Relaxed structures from a DFT study of these cases:
- Mo(CO)6 adsorbed on a full inhibitor layer of isopropanol (bound by iPrOH + OH* → C3H7O* + H2O; 3.6 per nm²) on amorphous Al2O3 with 7.2 OH per nm²
- the reaction [C3H7O]* + Mo(CO)6 → [C3H7O]Mo(CO)5* + CO at a full inhibitor layer of isopropanol (bound by iPrOH + OH* → C3H7O* + H2O; 3.6 per nm²) on amorphous Al2O3 with 7.2 OH per nm²
- the reaction Mo(CO)6 → Mo(CO)5* + CO at a full inhibitor layer of isopropanol (bound by iPrOH + OH* → C3H7O* + H2O; 3.6 per nm²) on amorphous Al2O3 with 7.2 OH per nm²
- Mo(CO)6 adsorbed on a full inhibitor layer of isopropanol (bound by iPrOH + OH* → C3H7O* + H2O; 3.6 per nm²), less one molecule per cell, on amorphous Al2O3 with 7.2 OH per nm²
- the reaction [C3H7O]* + Mo(CO)6 → [C3H7O]Mo(CO)5* + CO at a full inhibitor layer of isopropanol (bound by iPrOH + OH* → C3H7O* + H2O; 3.6 per nm²), less one molecule per cell, on amorphous Al2O3 with 7.2 OH per nm²
- the reaction Mo(CO)6 → Mo(CO)5* + CO at a full inhibitor layer of isopropanol (bound by iPrOH + OH* → C3H7O* + H2O; 3.6 per nm²), less one molecule per cell, on amorphous Al2O3 with 7.2 OH per nm²

They can include metastable forms and reference structures, such as a clean host or a free molecule. Learned potentials proposed many of the starting structures, and made any amorphous part.

A slab (Al36C17H38MoO66), relaxed in r2SCAN+rVV10 with the first 52 atoms held:
158
Lattice="10.3634 0 0 -0.0736 10.699 0 0 0 32.5" pbc="T T F"
H 0.559 4.656 6
H 9.607 0.713 6.199
H 5.632 10.403 6.731
O 0.467 5.129 6.829
O 9.748 10.666 6.761
H 9.216 6.821 7.071
O 5.081 10.394 7.52
H 5.85 3.325 7.611
H 1.074 0.032 7.696
O 8.667 6.339 7.703
O 9.895 2.857 7.856
O 7.309 9.059 7.923
O 7.394 1.112 8.008
O 5.21 2.731 8.013
O 2.407 3.369 8.13
Al 9.449 4.684 8.081
Al 1.776 5.05 8.104
O 2.843 6.349 8.106
Al 8.641 10.293 8.097
O 1.708 0.529 8.281
Al 1.059 2.227 8.485
Al 5.694 1.061 8.626
O 7.882 4.029 8.639
O 9.609 8.793 8.656
Al 8.473 2.212 8.85
Al 5.698 9.097 8.78
Al 8.071 7.672 8.858
O 3.776 9.044 9.201
Al 3.864 3.176 9.336
O 0.419 4.942 9.326
O 9.387 0.712 9.424
Al 3.141 7.388 9.432
O 4.031 1.361 9.509
O 6.329 7.542 9.528
Al 2.936 10.63 9.5
O 5.972 10.427 9.972
Al 6.879 4.149 10.114
O 0.801 2.328 10.245
O 5.134 4.168 10.174
Al 10.305 8.272 10.16
O 1.593 7.613 10.329
O 9.011 7.104 10.36
O 7.605 2.534 10.503
O 2.728 4.054 10.619
Al 0.226 0.58 10.739
O 4.096 6.629 10.674
Al 0.954 4.024 10.781
O 1.936 10.629 10.955
O 7.274 5.504 11.122
Al 5.875 6.843 11.183
O 9.971 9.604 11.252
Al 4.009 4.947 11.604
Al 5.884 10.12 11.644
Al 8.89 5.929 11.7
O 10.032 4.526 11.931
Al 8.018 1.809 12.085
Al 1.996 7.266 12.084
O 9.737 1.306 12.223
O 6.379 8.461 12.218
O 4.389 10.531 12.506
O 6.881 0.558 12.581
O 2.476 5.646 12.56
O 5.237 5.973 12.612
O 4.531 3.559 12.737
O 0.267 7.415 12.654
Al 2.552 10.38 12.695
Al 10.088 9.114 12.894
O 2.729 8.531 13.077
O 7.68 3.129 13.187
O 2.304 1.405 13.323
O 8.589 5.895 13.508
O 0.868 10.205 13.554
Al 0.377 1.174 13.727
Al 6.029 3.343 13.747
Al 3.5 2.575 13.786
Al 9.611 4.311 13.782
Al 7.079 8.533 13.909
Al 5.371 0.231 14.046
O 8.829 8.594 13.967
O 0.274 2.886 14.329
Al 2.25 5.351 14.309
Al 5.144 6.16 14.313
Al 9.974 7.007 14.429
O 5.088 1.916 14.457
O 0.518 5.464 14.464
H 1.228 3.243 14.602
O 2.61 3.719 14.74
O 3.5 6.559 14.845
O 6.496 7.162 14.825
O 6.662 10.035 14.839
O 6.067 4.729 14.865
O 3.925 9.965 14.913
O 9.388 0.896 15.001
Al 2.873 8.307 14.967
Al 7.651 5.627 15.12
O 1.025 7.986 15.198
O 8.659 4.101 15.391
Al 8.054 10.634 15.827
H 1.417 1.493 15.939
Al 9.235 2.5 15.914
O 8.889 6.733 15.912
H 3.952 9.974 15.893
H 0.867 8.136 16.14
H 8.589 7.599 16.277
O 7.778 1.54 16.671
H 5.137 2.38 16.705
O 3.12 8.604 16.724
H 6.244 3.73 16.812
O 8.463 9.283 16.855
C 1.271 1.656 17.017
O 1.603 5.619 17.009
H 2.804 3.194 17.144
H 3.364 1.523 17.184
O 0.15 2.554 17.169
H 4.121 6.031 17.192
H 0 10.597 17.2
C 5.846 2.884 17.354
H 5.311 7.327 17.416
C 2.581 2.202 17.53
H 1.72 10.337 17.471
C 0.966 0.328 17.645
H 5.838 0.086 17.694
C 6.923 1.933 17.794
C 0.949 5.103 17.796
C 4.414 6.862 17.834
C 3.307 7.904 17.943
O 7.558 5.209 18.044
H 0.476 8.684 17.999
H 9.816 7.238 18.128
H 5.318 3.26 18.233
H 2.374 7.398 18.217
C 8.53 4.648 18.317
C 8.707 9.085 18.261
C 6.328 0.715 18.446
H 7.586 2.431 18.503
H 7.447 7.363 18.485
C 9.965 8.257 18.487
H 2.621 2.197 18.618
H 0.813 0.435 18.723
H 6.593 8.875 18.732
H 8.847 10.066 18.731
H 4.668 6.459 18.818
H 4.536 9.433 18.842
C 7.535 8.364 18.9
H 7.073 0.13 18.974
Mo 10.255 3.91 19.047
C 3.613 8.896 19.056
H 5.566 1.018 19.166
H 2.811 9.625 19.169
H 10.183 8.204 19.555
H 7.693 8.266 19.977
H 3.735 8.375 20.008
C 9.38 2.39 20.102
C 1.581 3.62 20.165
C 9.917 5.241 20.445
O 8.941 1.502 20.679
O 2.465 3.611 20.896
O 9.697 6.043 21.245

A slab (Al36C15H32MoO67), relaxed in r2SCAN+rVV10 with the first 52 atoms held:
151
Lattice="10.3634 0 0 -0.0736 10.699 0 0 0 32.5" pbc="T T F"
H 0.559 4.656 6
H 9.607 0.713 6.199
H 5.632 10.403 6.731
O 0.467 5.129 6.829
O 9.748 10.666 6.761
H 9.216 6.821 7.071
O 5.081 10.394 7.52
H 5.85 3.325 7.611
H 1.074 0.032 7.696
O 8.667 6.339 7.703
O 9.895 2.857 7.856
O 7.309 9.059 7.923
O 7.394 1.112 8.008
O 5.21 2.731 8.013
O 2.407 3.369 8.13
Al 9.449 4.684 8.081
Al 1.776 5.05 8.104
O 2.843 6.349 8.106
Al 8.641 10.293 8.097
O 1.708 0.529 8.281
Al 1.059 2.227 8.485
Al 5.694 1.061 8.626
O 7.882 4.029 8.639
O 9.609 8.793 8.656
Al 8.473 2.212 8.85
Al 5.698 9.097 8.78
Al 8.071 7.672 8.858
O 3.776 9.044 9.201
Al 3.864 3.176 9.336
O 0.419 4.942 9.326
O 9.387 0.712 9.424
Al 3.141 7.388 9.432
O 4.031 1.361 9.509
O 6.329 7.542 9.528
Al 2.936 10.63 9.5
O 5.972 10.427 9.972
Al 6.879 4.149 10.114
O 0.801 2.328 10.245
O 5.134 4.168 10.174
Al 10.305 8.272 10.16
O 1.593 7.613 10.329
O 9.011 7.104 10.36
O 7.605 2.534 10.503
O 2.728 4.054 10.619
Al 0.226 0.58 10.739
O 4.096 6.629 10.674
Al 0.954 4.024 10.781
O 1.936 10.629 10.955
O 7.274 5.504 11.122
Al 5.875 6.843 11.183
O 9.971 9.604 11.252
Al 4.009 4.947 11.604
Al 5.892 10.122 11.643
Al 8.889 5.934 11.708
O 10.045 4.539 11.947
Al 8.024 1.817 12.086
Al 1.989 7.261 12.081
O 9.748 1.324 12.209
O 6.373 8.452 12.202
O 4.39 10.528 12.502
O 6.888 0.564 12.571
O 2.481 5.647 12.572
O 5.236 5.973 12.619
O 0.263 7.416 12.656
Al 2.555 10.387 12.689
O 4.524 3.563 12.756
Al 10.09 9.119 12.896
O 2.735 8.526 13.062
O 7.668 3.126 13.192
O 2.31 1.421 13.32
O 8.594 5.907 13.524
O 0.88 10.214 13.534
Al 0.401 1.192 13.704
Al 3.497 2.588 13.817
Al 6.026 3.334 13.764
Al 9.633 4.338 13.805
Al 7.064 8.509 13.886
Al 5.341 0.234 14.043
O 8.814 8.606 13.954
O 0.29 2.898 14.342
Al 2.259 5.352 14.319
Al 5.138 6.136 14.322
Al 9.961 7.02 14.439
O 5.08 1.914 14.481
O 0.534 5.487 14.502
H 1.234 3.249 14.649
O 2.62 3.73 14.786
O 6.489 7.148 14.826
O 6.622 10.013 14.792
O 9.394 0.9 14.918
O 6.051 4.706 14.899
O 3.5 6.563 14.879
Al 2.845 8.317 14.934
O 3.873 9.983 14.904
Al 7.64 5.617 15.158
O 0.996 8.02 15.168
O 8.662 4.117 15.39
Al 8.039 10.661 15.696
Al 9.239 2.494 15.863
O 8.889 6.753 15.931
H 3.823 10.076 15.873
H 0.898 8.209 16.112
H 1.594 1.628 16.322
H 8.598 7.62 16.3
O 7.732 1.548 16.535
O 2.943 8.578 16.713
O 8.444 9.328 16.74
H 5.558 3.061 16.914
H 5.609 8.207 16.947
O 10.328 2.556 17.207
C 1.155 1.805 17.326
H 0.111 10.578 17.346
H 5.131 1.402 17.358
O 1.119 5.611 17.384
H 3.622 6.791 17.479
H 2.503 3.478 17.586
O 7.001 5.45 17.607
C 5.707 2.282 17.66
C 3.605 7.864 17.731
H 8.674 9.495 17.655
C 7.167 1.928 17.814
C 0.898 0.442 17.95
C 5.042 8.355 17.868
H 1.743 10.553 17.992
C 2.183 2.587 18.126
H 7.724 2.819 18.125
H 5.025 9.426 18.097
C 0.333 5.57 18.203
H 3.058 1.968 18.322
C 7.832 5.484 18.403
H 6.81 10.619 18.546
H 5.314 2.634 18.617
H 5.567 7.845 18.682
C 7.4 0.838 18.837
H 8.465 0.635 18.949
H 1.8 7.794 18.921
H 0.5 0.555 18.962
C 2.856 8.041 19.045
H 1.754 2.883 19.087
H 2.919 9.079 19.381
C 9.248 7.661 19.643
O 9.215 8.807 19.626
H 7.013 1.147 19.81
Mo 9.33 5.634 19.768
H 3.275 7.402 19.826
C 9.482 3.596 20.089
O 9.592 2.503 20.393
C 0.544 5.853 21.081
C 7.969 5.723 21.294
O 1.421 5.985 21.797
O 7.198 5.779 22.135

A slab (Al36C15H32MoO67), relaxed in r2SCAN+rVV10 with the first 52 atoms held:
151
Lattice="10.3634 0 0 -0.0736 10.699 0 0 0 32.5" pbc="T T F"
H 0.559 4.656 6
H 9.607 0.713 6.199
H 5.632 10.403 6.731
O 0.467 5.129 6.829
O 9.748 10.666 6.761
H 9.216 6.821 7.071
O 5.081 10.394 7.52
H 5.85 3.325 7.611
H 1.074 0.032 7.696
O 8.667 6.339 7.703
O 9.895 2.857 7.856
O 7.309 9.059 7.923
O 7.394 1.112 8.008
O 5.21 2.731 8.013
O 2.407 3.369 8.13
Al 9.449 4.684 8.081
Al 1.776 5.05 8.104
O 2.843 6.349 8.106
Al 8.641 10.293 8.097
O 1.708 0.529 8.281
Al 1.059 2.227 8.485
Al 5.694 1.061 8.626
O 7.882 4.029 8.639
O 9.609 8.793 8.656
Al 8.473 2.212 8.85
Al 5.698 9.097 8.78
Al 8.071 7.672 8.858
O 3.776 9.044 9.201
Al 3.864 3.176 9.336
O 0.419 4.942 9.326
O 9.387 0.712 9.424
Al 3.141 7.388 9.432
O 4.031 1.361 9.509
O 6.329 7.542 9.528
Al 2.936 10.63 9.5
O 5.972 10.427 9.972
Al 6.879 4.149 10.114
O 0.801 2.328 10.245
O 5.134 4.168 10.174
Al 10.305 8.272 10.16
O 1.593 7.613 10.329
O 9.011 7.104 10.36
O 7.605 2.534 10.503
O 2.728 4.054 10.619
Al 0.226 0.58 10.739
O 4.096 6.629 10.674
Al 0.954 4.024 10.781
O 1.936 10.629 10.955
O 7.274 5.504 11.122
Al 5.875 6.843 11.183
O 9.971 9.604 11.252
Al 4.009 4.947 11.604
Al 5.888 10.122 11.642
Al 8.891 5.932 11.71
O 10.048 4.534 11.954
Al 8.021 1.818 12.087
Al 1.988 7.26 12.078
O 9.747 1.332 12.207
O 6.368 8.452 12.201
O 4.386 10.528 12.498
O 6.885 0.562 12.574
O 2.479 5.646 12.571
O 5.235 5.974 12.619
O 0.261 7.411 12.651
Al 2.549 10.391 12.689
O 4.525 3.565 12.753
Al 10.089 9.117 12.895
O 2.727 8.528 13.058
O 7.668 3.129 13.193
O 2.301 1.426 13.315
O 8.595 5.902 13.528
O 0.87 10.221 13.538
Al 0.384 1.198 13.709
Al 3.496 2.585 13.808
Al 6.026 3.333 13.765
Al 9.633 4.332 13.817
Al 7.061 8.506 13.883
O 8.809 8.597 13.942
Al 5.338 0.23 14.039
Al 2.26 5.351 14.315
Al 5.138 6.134 14.323
O 0.294 2.895 14.385
Al 9.959 7.016 14.433
O 5.075 1.91 14.471
O 0.536 5.484 14.51
H 1.248 3.247 14.664
O 2.625 3.729 14.783
O 6.487 7.147 14.827
O 6.613 10.002 14.796
O 9.355 0.924 14.903
O 6.049 4.704 14.899
O 3.5 6.562 14.876
Al 2.841 8.313 14.926
O 3.867 9.978 14.896
Al 7.637 5.621 15.16
O 0.991 8.019 15.155
O 8.659 4.123 15.399
Al 8.018 10.68 15.69
Al 9.21 2.493 15.89
O 8.891 6.76 15.931
H 3.799 10.091 15.861
H 1.583 0.807 15.994
H 0.9 8.206 16.1
H 8.609 7.628 16.299
O 7.666 1.569 16.506
O 2.914 8.569 16.701
O 8.486 9.377 16.742
H 5.354 2.909 16.867
H 5.589 8.322 16.988
C 1.622 0.877 17.085
H 1.78 3.008 17.119
H 5.083 1.208 17.272
O 10.164 2.469 17.329
H 2.655 0.68 17.384
H 1 0.075 17.493
O 1.002 5.424 17.518
H 3.657 6.827 17.512
C 5.565 2.133 17.601
C 1.165 2.234 17.603
O 6.908 5.592 17.573
H 8.913 9.601 17.57
C 3.588 7.903 17.741
C 7.053 1.918 17.773
C 4.999 8.458 17.897
H 7.52 2.865 18.071
H 4.936 9.53 18.113
C 0.188 5.532 18.305
C 7.702 5.72 18.396
H 6.899 10.597 18.517
H 5.123 2.423 18.557
H 5.531 7.981 18.726
C 7.378 0.867 18.813
H 8.458 0.784 18.942
H 1.783 7.697 18.904
C 2.798 8.077 19.03
C 1.394 2.304 19.106
H 2.445 2.13 19.346
H 2.73 9.138 19.285
H 1.113 3.282 19.5
O 9.565 9.023 19.495
H 0.791 1.546 19.612
C 9.395 7.891 19.553
H 6.94 1.139 19.775
Mo 9.155 5.884 19.808
H 3.266 7.545 19.862
C 8.953 3.897 20.33
O 8.836 2.839 20.734
C 0.355 5.965 21.15
C 7.771 6.327 21.249
O 1.23 5.996 21.881
O 6.993 6.593 22.042

A slab (Al36C15H32MoO67), relaxed in r2SCAN+rVV10 with the first 52 atoms held:
151
Lattice="10.3634 0 0 -0.0736 10.699 0 0 0 32.5" pbc="T T F"
H 0.559 4.656 6
H 9.607 0.713 6.199
H 5.632 10.403 6.731
O 0.467 5.129 6.829
O 9.748 10.666 6.761
H 9.216 6.821 7.071
O 5.081 10.394 7.52
H 5.85 3.325 7.611
H 1.074 0.032 7.696
O 8.667 6.339 7.703
O 9.895 2.857 7.856
O 7.309 9.059 7.923
O 7.394 1.112 8.008
O 5.21 2.731 8.013
O 2.407 3.369 8.13
Al 9.449 4.684 8.081
Al 1.776 5.05 8.104
O 2.843 6.349 8.106
Al 8.641 10.293 8.097
O 1.708 0.529 8.281
Al 1.059 2.227 8.485
Al 5.694 1.061 8.626
O 7.882 4.029 8.639
O 9.609 8.793 8.656
Al 8.473 2.212 8.85
Al 5.698 9.097 8.78
Al 8.071 7.672 8.858
O 3.776 9.044 9.201
Al 3.864 3.176 9.336
O 0.419 4.942 9.326
O 9.387 0.712 9.424
Al 3.141 7.388 9.432
O 4.031 1.361 9.509
O 6.329 7.542 9.528
Al 2.936 10.63 9.5
O 5.972 10.427 9.972
Al 6.879 4.149 10.114
O 0.801 2.328 10.245
O 5.134 4.168 10.174
Al 10.305 8.272 10.16
O 1.593 7.613 10.329
O 9.011 7.104 10.36
O 7.605 2.534 10.503
O 2.728 4.054 10.619
Al 0.226 0.58 10.739
O 4.096 6.629 10.674
Al 0.954 4.024 10.781
O 1.936 10.629 10.955
O 7.274 5.504 11.122
Al 5.875 6.843 11.183
O 9.971 9.604 11.252
Al 4.009 4.947 11.604
Al 5.892 10.117 11.639
Al 8.891 5.933 11.714
O 10.051 4.538 11.959
Al 8.02 1.817 12.087
Al 1.986 7.26 12.079
O 9.747 1.333 12.205
O 6.375 8.449 12.204
O 4.388 10.532 12.479
O 6.886 0.558 12.576
O 2.477 5.645 12.569
O 5.233 5.978 12.62
O 4.52 3.568 12.747
O 0.26 7.411 12.657
Al 2.554 10.395 12.69
Al 10.092 9.117 12.898
O 2.726 8.529 13.056
O 7.664 3.13 13.187
O 2.299 1.433 13.304
O 8.598 5.907 13.534
O 0.871 10.224 13.542
Al 0.386 1.204 13.704
Al 3.497 2.585 13.804
Al 6.023 3.338 13.753
Al 9.639 4.339 13.822
Al 7.062 8.501 13.89
Al 5.349 0.237 14.021
O 8.814 8.606 13.959
Al 2.264 5.348 14.313
Al 5.134 6.138 14.324
O 0.297 2.899 14.385
Al 9.96 7.019 14.448
O 5.08 1.915 14.457
O 0.542 5.492 14.522
H 1.25 3.247 14.666
O 2.63 3.728 14.785
O 6.485 7.146 14.836
O 6.613 9.999 14.797
O 9.352 0.928 14.893
O 6.043 4.704 14.889
O 3.492 6.565 14.874
Al 2.854 8.329 14.922
O 3.863 10.014 14.862
Al 7.63 5.617 15.169
O 0.996 8.03 15.177
O 8.655 4.118 15.396
Al 8.03 10.666 15.679
H 3.851 10.074 15.837
Al 9.195 2.486 15.886
O 8.888 6.751 15.942
H 1.627 0.876 15.957
H 0.781 8.441 16.024
H 8.612 7.618 16.315
O 7.651 1.546 16.497
O 3.085 8.646 16.665
O 8.568 9.377 16.724
H 5.418 3.016 16.818
C 1.604 0.882 17.05
H 5.002 1.334 17.176
H 1.751 3.01 17.174
O 10.136 2.454 17.334
H 0.944 0.073 17.377
H 2.616 0.648 17.391
C 5.546 2.21 17.539
O 6.886 5.486 17.491
H 3.128 6.745 17.454
H 5.402 7.789 17.536
C 1.133 2.214 17.617
O 0.861 5.356 17.636
H 8.761 9.583 17.64
C 7.008 1.877 17.752
C 3.254 7.793 17.767
H 7.53 2.767 18.122
C 4.663 7.963 18.321
C 0.046 5.444 18.422
C 7.603 5.569 18.388
H 1.202 8.024 18.4
H 6.676 10.529 18.37
H 5.101 2.516 18.49
C 7.202 0.752 18.745
H 4.789 8.986 18.689
C 2.206 8.117 18.823
H 8.264 0.588 18.935
C 1.339 2.226 19.125
H 4.856 7.274 19.149
H 2.329 9.146 19.17
H 2.389 2.055 19.375
H 0.736 1.442 19.592
H 1.041 3.184 19.553
H 6.726 0.997 19.696
H 2.282 7.446 19.684
C 9.074 7.739 19.684
O 9.143 8.882 19.653
Mo 8.955 5.716 19.887
C 8.831 3.705 20.34
O 8.745 2.63 20.708
C 0.096 5.85 21.294
C 7.478 6.033 21.268
O 0.949 5.922 22.048
O 6.635 6.221 22.016

A slab (Al36C9H32O61), relaxed in r2SCAN+rVV10 with the first 52 atoms held:
138
Lattice="10.3634 0 0 -0.0736 10.699 0 0 0 27.5" pbc="T T F"
H 0.559 4.656 6
H 9.607 0.713 6.199
H 5.632 10.403 6.731
O 0.467 5.129 6.829
O 9.748 10.666 6.761
H 9.216 6.821 7.071
O 5.081 10.394 7.52
H 5.85 3.325 7.611
H 1.074 0.032 7.696
O 8.667 6.339 7.703
O 9.895 2.857 7.856
O 7.309 9.059 7.923
O 7.394 1.112 8.008
O 5.21 2.731 8.013
O 2.407 3.369 8.13
Al 9.449 4.684 8.081
Al 1.776 5.05 8.104
O 2.843 6.349 8.106
Al 8.641 10.293 8.097
O 1.708 0.529 8.281
Al 1.059 2.227 8.485
Al 5.694 1.061 8.626
O 7.882 4.029 8.639
O 9.609 8.793 8.656
Al 8.473 2.212 8.85
Al 5.698 9.097 8.78
Al 8.071 7.672 8.858
O 3.776 9.044 9.201
Al 3.864 3.176 9.336
O 0.419 4.942 9.326
O 9.387 0.712 9.424
Al 3.141 7.388 9.432
O 4.031 1.361 9.509
O 6.329 7.542 9.528
Al 2.936 10.63 9.5
O 5.972 10.427 9.972
Al 6.879 4.149 10.114
O 0.801 2.328 10.245
O 5.134 4.168 10.174
Al 10.305 8.272 10.16
O 1.593 7.613 10.329
O 9.011 7.104 10.36
O 7.605 2.534 10.503
O 2.728 4.054 10.619
Al 0.226 0.58 10.739
O 4.096 6.629 10.674
Al 0.954 4.024 10.781
O 1.936 10.629 10.955
O 7.274 5.504 11.122
Al 5.875 6.843 11.183
O 9.971 9.604 11.252
Al 4.009 4.947 11.604
Al 5.885 10.122 11.643
Al 8.893 5.932 11.705
O 10.055 4.539 11.958
Al 8.012 1.815 12.089
Al 1.982 7.267 12.08
O 9.743 1.335 12.204
O 6.365 8.449 12.201
O 4.385 10.532 12.5
O 6.891 0.547 12.578
O 2.472 5.651 12.563
O 5.236 5.969 12.621
O 0.261 7.416 12.663
Al 2.547 10.396 12.693
O 4.516 3.568 12.755
Al 10.085 9.12 12.899
O 2.722 8.533 13.062
O 7.633 3.127 13.177
O 2.294 1.431 13.306
O 8.606 5.912 13.517
O 0.866 10.224 13.541
Al 0.377 1.201 13.707
Al 3.489 2.585 13.804
Al 6.01 3.336 13.772
Al 9.661 4.344 13.816
Al 7.056 8.512 13.884
Al 5.33 0.231 14.049
O 8.807 8.601 13.958
Al 2.261 5.358 14.304
Al 5.127 6.141 14.324
O 0.301 2.9 14.376
O 5.066 1.914 14.477
O 0.54 5.499 14.533
Al 9.95 7.029 14.459
H 1.256 3.248 14.655
O 2.626 3.74 14.772
O 6.482 7.147 14.817
O 6.604 9.998 14.808
O 9.339 0.924 14.887
O 6.039 4.712 14.918
O 3.489 6.571 14.866
Al 2.837 8.33 14.928
O 3.844 10.008 14.893
Al 7.639 5.616 15.102
O 0.982 8.03 15.179
O 8.644 4.115 15.355
Al 8.022 10.666 15.695
Al 9.167 2.489 15.873
O 8.853 6.726 15.945
H 3.805 10.096 15.864
H 1.871 1.403 16.084
H 0.853 8.298 16.099
H 8.571 7.579 16.34
O 7.657 1.546 16.51
O 2.999 8.595 16.689
O 8.506 9.374 16.758
H 5.199 2.517 16.922
H 1.377 3.645 17.081
C 1.965 1.584 17.159
O 10.088 2.433 17.318
H 3.014 1.805 17.36
H 3.463 6.704 17.36
H 5.501 8.148 17.384
H 5.241 0.828 17.461
C 1.067 2.729 17.61
H 8.914 9.6 17.595
H 1.692 0.659 17.675
C 5.568 1.847 17.697
C 3.404 7.74 17.731
C 7.075 1.898 17.792
H 7.396 2.928 17.987
C 4.789 8.154 18.213
H 1.402 7.447 18.497
H 4.746 9.17 18.618
H 5.122 2.125 18.654
H 7.187 10.676 18.757
C 7.617 1.003 18.889
H 8.707 1.029 18.883
C 2.379 7.783 18.855
H 5.16 7.489 18.997
C 1.202 2.974 19.105
H 2.28 8.807 19.226
H 2.228 3.237 19.372
H 0.54 3.784 19.413
H 0.921 2.072 19.655
H 2.673 7.139 19.687
H 7.268 1.356 19.861

A slab (Al36C9H32O61), relaxed in r2SCAN+rVV10 with the first 52 atoms held:
138
Lattice="10.3634 0 0 -0.0736 10.699 0 0 0 27.5" pbc="T T F"
H 0.559 4.656 6
H 9.607 0.713 6.199
H 5.632 10.403 6.731
O 0.467 5.129 6.829
O 9.748 10.666 6.761
H 9.216 6.821 7.071
O 5.081 10.394 7.52
H 5.85 3.325 7.611
H 1.074 0.032 7.696
O 8.667 6.339 7.703
O 9.895 2.857 7.856
O 7.309 9.059 7.923
O 7.394 1.112 8.008
O 5.21 2.731 8.013
O 2.407 3.369 8.13
Al 9.449 4.684 8.081
Al 1.776 5.05 8.104
O 2.843 6.349 8.106
Al 8.641 10.293 8.097
O 1.708 0.529 8.281
Al 1.059 2.227 8.485
Al 5.694 1.061 8.626
O 7.882 4.029 8.639
O 9.609 8.793 8.656
Al 8.473 2.212 8.85
Al 5.698 9.097 8.78
Al 8.071 7.672 8.858
O 3.776 9.044 9.201
Al 3.864 3.176 9.336
O 0.419 4.942 9.326
O 9.387 0.712 9.424
Al 3.141 7.388 9.432
O 4.031 1.361 9.509
O 6.329 7.542 9.528
Al 2.936 10.63 9.5
O 5.972 10.427 9.972
Al 6.879 4.149 10.114
O 0.801 2.328 10.245
O 5.134 4.168 10.174
Al 10.305 8.272 10.16
O 1.593 7.613 10.329
O 9.011 7.104 10.36
O 7.605 2.534 10.503
O 2.728 4.054 10.619
Al 0.226 0.58 10.739
O 4.096 6.629 10.674
Al 0.954 4.024 10.781
O 1.936 10.629 10.955
O 7.274 5.504 11.122
Al 5.875 6.843 11.183
O 9.971 9.604 11.252
Al 4.009 4.947 11.604
Al 5.884 10.122 11.643
Al 8.894 5.933 11.703
O 10.055 4.543 11.955
Al 8.012 1.816 12.089
Al 1.984 7.266 12.082
O 9.742 1.331 12.207
O 6.372 8.45 12.197
O 4.386 10.53 12.507
O 6.886 0.551 12.579
O 2.475 5.649 12.564
O 5.234 5.972 12.62
O 0.259 7.414 12.655
Al 2.548 10.396 12.689
O 4.516 3.565 12.757
Al 10.095 9.117 12.898
O 2.721 8.537 13.064
O 7.629 3.124 13.177
O 2.307 1.423 13.323
O 8.611 5.919 13.515
O 0.868 10.23 13.541
Al 0.388 1.211 13.71
Al 3.497 2.584 13.818
Al 6.009 3.336 13.773
Al 9.674 4.352 13.813
Al 7.065 8.508 13.878
Al 5.351 0.23 14.049
O 8.817 8.61 13.968
O 0.314 2.915 14.343
Al 2.27 5.352 14.307
Al 5.125 6.149 14.323
O 5.073 1.912 14.49
O 0.55 5.512 14.532
Al 9.951 7.031 14.462
H 1.26 3.248 14.648
O 2.638 3.738 14.786
O 6.488 7.146 14.81
O 6.631 9.994 14.796
O 9.37 0.94 14.91
O 6.039 4.718 14.909
O 3.485 6.573 14.866
Al 2.841 8.336 14.935
O 3.898 9.974 14.916
Al 7.637 5.618 15.094
O 0.967 8.051 15.174
O 8.649 4.122 15.343
Al 8.053 10.651 15.674
Al 9.144 2.499 15.892
O 8.852 6.72 15.947
H 3.907 10.044 15.889
H 0.733 8.512 15.989
H 8.578 7.564 16.36
O 7.641 1.515 16.489
O 3.031 8.589 16.687
H 0.928 4.163 16.813
O 8.558 9.397 16.774
H 5.012 1.131 17.018
H 2.384 2.198 17.228
H 5.916 3.469 17.164
O 10.128 2.522 17.295
H 2.119 6.83 17.276
H 4.573 6.576 17.482
H 8.906 9.643 17.632
H 5.901 10.439 17.588
C 0.72 3.498 17.665
C 2.719 7.658 17.696
C 5.723 0.788 17.774
C 6.951 1.677 17.755
C 6.597 3.136 17.95
H 7.496 3.757 17.935
C 2.016 2.808 18.056
H 2.789 3.539 18.31
C 3.996 7.063 18.271
H 0.962 8.744 18.346
H 7.654 1.367 18.538
H 9.639 4.891 18.456
H 5.232 0.845 18.747
H 4.612 7.855 18.707
C 0.168 4.358 18.791
C 1.887 8.342 18.771
H 1.847 2.156 18.918
H 6.11 3.273 18.917
H 3.778 6.323 19.045
H 0.904 5.101 19.114
H 2.449 9.178 19.196
H 10.268 3.732 19.648
H 1.621 7.651 19.574
